Relaxed structures from a DFT study of the aqueous cleavage of the Hf-O bond of Hf(OH)3-OAl(OH)2(H2O) (a cluster model of doped or mixed HfO2) by HF2⁻; 3 further explicit waters

They can include metastable forms and fragments. Learned potentials proposed many of the starting structures.

The reactants' complex (1 Al, 2 F, 14 H, 1 Hf and 10 O atoms, charge -1, singlet), relaxed in B3LYP-D4 in a continuum of water:
28
pbc="F F F"
O 2.445 -1.446 -2.267
Al 0.935 -1.307 -1.397
O 0.488 -2.822 -0.593
O -0.327 -0.638 -2.428
O 1.11 -0.235 0.051
Hf -0.263 0.051 1.74
O -1.578 0.592 3.122
O -1.337 -1.659 0.895
O 0.841 1.938 1.842
F 2.061 2.199 -0.243
F -2.736 -0.754 -0.951
O -0.081 2.112 -1.861
O -1.537 1.163 0.212
O 0.859 -1.079 2.937
H -0.706 -2.29 0.426
H 0.224 -3.571 -1.145
H -1.222 -0.69 -2.032
H 2.629 -0.797 -2.959
H -2.332 1.191 3.187
H -1.996 -1.381 0.155
H 0.362 2.731 2.131
H 1.602 0.603 -0.151
H -0.092 1.182 -2.192
H 0.769 2.198 -1.365
H -1.019 1.625 -0.504
H -2.123 0.514 -0.289
H 1.634 -1.605 2.697
H 1.39 2.172 0.98

The products' complex (1 Al, 2 F, 14 H, 1 Hf and 10 O atoms, charge -1, singlet), relaxed in B3LYP-D4 in a continuum of water:
28
pbc="F F F"
O -0.318 -2.999 0.799
Al 1.137 -2.014 0.57
O 2.612 -2.92 0.868
O 1.229 -1.295 -1.043
O 0.955 -0.567 1.601
Hf -1.367 1.981 -0.912
O 0.71 1.222 -1.243
O -0.462 3.356 0.262
O -1.435 3.103 -2.586
F -3.258 2.309 -0.339
F -1.819 0.23 -1.872
O -2.548 -1.685 0.02
O -1.36 0.592 0.927
O 2.164 1.765 0.96
H -0.27 -3.928 0.538
H 2.627 -3.512 1.632
H 3.128 1.667 0.928
H 0.867 0.219 -1.256
H 1.346 1.549 -0.554
H 0.375 3.232 0.733
H -1.847 2.864 -3.428
H 1.22 -1.864 -1.823
H -1.749 -2.233 0.245
H -2.335 -1.251 -0.83
H -0.471 0.232 1.212
H -1.903 -0.222 0.761
H 0.954 -0.718 2.557
H 1.816 0.889 1.276

An intermediate (1 Al, 2 F, 14 H, 1 Hf and 10 O atoms, charge -1, singlet), relaxed in B3LYP-D4 in a continuum of water:
28
pbc="F F F"
O -1.763 -1.766 0.783
Al -1.873 -0.026 1.041
O -2.228 0.877 -0.44
O -2.978 0.335 2.346
O -0.164 0.376 1.463
Hf 1.863 -0.454 1.055
O 1.651 0.525 -0.941
O 0.707 -2.074 -0.017
O 2.511 1.25 1.913
F 1.724 -1.622 2.665
F 0.89 -1.344 -2.458
O -1.653 -0.605 -2.76
O -0.186 2.445 -1.212
O 3.596 -1.215 0.421
H -2.462 -2.206 0.281
H -3.115 1.246 -0.548
H -0.066 1.233 1.906
H 1 1.281 -1.016
H 1.386 -0.144 -1.655
H 0.734 -1.926 -1.013
H 3.428 1.555 1.9
H -3.246 1.255 2.474
H -0.267 -2.076 0.24
H -0.71 -0.882 -2.659
H -0.078 3.154 -0.56
H -0.989 1.936 -0.914
H -1.854 -0.096 -1.944
H 4.143 -1.03 -0.353

An intermediate (1 Al, 2 F, 14 H, 1 Hf and 10 O atoms, charge -1, singlet), relaxed in B3LYP-D4 in a continuum of water:
28
pbc="F F F"
O -1.662 0.373 2.373
Al -1.801 0.436 0.612
O -1.098 1.953 0.025
O -3.457 0.16 0.126
O -0.687 -0.835 -0.017
Hf 1.237 -1.627 0.64
O 0.946 -0.122 2.363
O 2.138 -0.073 -0.434
O 1.281 -2.994 -0.833
F 2.995 -2.075 1.501
F 0.276 -2.865 1.918
O 0.519 1.346 -2.161
O 1.496 2.18 1.016
O -0.912 -0.899 -2.728
H -2.211 -0.271 2.842
H -1.65 2.746 0.03
H -0.813 -0.987 -0.99
H 1.235 0.779 2.063
H -0.029 0.007 2.557
H 3.079 -0.128 -0.656
H 1.498 -2.811 -1.757
H -3.662 0.165 -0.818
H 1.184 0.84 -1.63
H -0.098 1.674 -1.465
H 1.867 1.493 0.411
H 0.559 2.241 0.712
H -1.807 -0.668 -3.017
H -0.422 -0.037 -2.684

An intermediate (1 Al, 2 F, 14 H, 1 Hf and 10 O atoms, charge -1, singlet), relaxed in B3LYP-D4 in a continuum of water:
28
pbc="F F F"
O -3.743 -0.098 1.073
Al -2.232 0.185 0.21
O -1.243 1.198 1.317
O -2.501 0.987 -1.354
O -1.278 -1.233 -0.127
Hf 0.596 -1.836 -0.055
O 0.609 -0.604 1.906
O 1.19 0.047 -1.165
O 0.77 -2.834 -1.805
F 2.623 -1.781 0.4
F 0.349 -3.466 1.092
O -0.532 0.698 -3.099
O 3.124 0.519 1.741
O 1.149 2.222 0.421
H -4.455 -0.542 0.592
H -1.704 1.71 1.996
H 0.274 1.959 0.804
H 1.461 -0.147 2.087
H -0.086 0.112 1.85
H 0.583 0.26 -1.931
H 0.102 -2.836 -2.503
H -3.012 1.807 -1.373
H 1.22 0.88 -0.617
H -1.323 0.822 -2.496
H 3.213 -0.308 1.216
H 3.786 0.46 2.446
H -0.758 -0.054 -3.667
H 1.817 1.872 1.04

An intermediate (1 Al, 2 F, 14 H, 1 Hf and 10 O atoms, charge -1, singlet), relaxed in B3LYP-D4 in a continuum of water:
28
pbc="F F F"
O -2.121 1.049 1.807
Al -0.745 -0.042 1.592
O 0.815 0.81 1.752
O -0.698 -1.341 2.808
O -0.783 -0.666 -0.034
Hf 0.324 -0.716 -1.655
O 1.439 1.097 -0.776
O 1.659 -2.042 -0.516
O -0.769 -2.06 -2.681
F -0.012 3.041 -1.714
F 1.92 -0.732 -2.929
O -0.651 0.93 -2.755
O -1.797 3.37 0.284
O 1.218 -2.949 1.876
H -2.32 1.342 2.707
H 0.869 1.566 2.351
H 0.501 -2.38 2.286
H 1.292 1.079 0.222
H 1.019 1.949 -1.08
H 2.511 -2.37 -0.842
H -0.58 -2.326 -3.591
H -1.514 -1.839 2.954
H 1.505 -2.394 0.425
H -0.468 1.882 -2.374
H -1.131 3.204 -0.424
H -1.876 2.529 0.792
H -1.6 0.848 -2.937
H 1.993 -2.839 2.448
